Relaxed structures: Im-3m Li(111) on Fm-3m NiSi2(111)

4 cells of Li(111) on 7 of NiSi2(111), with [01-1] along [2-31]; the film is strained by +2.3% and +2.3% in the plane and −0.8% along its normal. The learned potential PET-MAD placed the film on the substrate, for up to three pairs of terminations. DFT then relaxed up to 6 Å on each side of the interface, with the rest of the substrate held and the rest of the film rigid, and the same atoms of each slab alone.

The strained slab of Im-3m Li(111) alone (Li48), relaxed in r2SCAN+rVV10:
48
Lattice="-1.9002 9.8737 0 -7.6007 -6.5824 0 0 0 24" pbc="T T F"
Li -6.833 -4.867 6.543
Li -3.033 -1.576 6.543
Li -7.783 0.07 6.543
Li -3.982 3.361 6.543
Li -4.935 0.617 7.765
Li -1.135 3.908 7.765
Li -5.885 5.554 7.765
Li -2.085 8.845 7.765
Li -5.885 -2.127 8.43
Li -2.084 1.164 8.43
Li -6.835 2.81 8.43
Li -3.035 6.101 8.43
Li -6.836 -4.871 9.516
Li -3.035 -1.579 9.516
Li -7.786 0.066 9.516
Li -3.985 3.357 9.516
Li -4.937 0.613 10.56
Li -1.137 3.904 10.56
Li -5.887 5.55 10.56
Li -2.087 8.841 10.56
Li -5.889 -2.129 11.463
Li -2.089 1.162 11.463
Li -6.839 2.807 11.463
Li -3.039 6.099 11.463
Li -6.84 -4.872 12.513
Li -3.04 -1.581 12.513
Li -7.791 0.065 12.513
Li -3.99 3.356 12.513
Li -4.939 0.618 13.381
Li -1.138 3.91 13.381
Li -5.889 5.555 13.381
Li -2.088 8.846 13.381
Li -5.889 -2.121 14.495
Li -2.089 1.17 14.495
Li -6.84 2.816 14.495
Li -3.039 6.107 14.495
Li -6.839 -4.864 15.541
Li -3.038 -1.573 15.541
Li -7.789 0.072 15.541
Li -3.989 3.364 15.541
Li -4.942 0.627 16.187
Li -1.142 3.918 16.187
Li -5.892 5.563 16.187
Li -2.092 8.855 16.187
Li -5.891 -2.113 17.457
Li -2.091 1.178 17.457
Li -6.841 2.824 17.457
Li -3.041 6.115 17.457
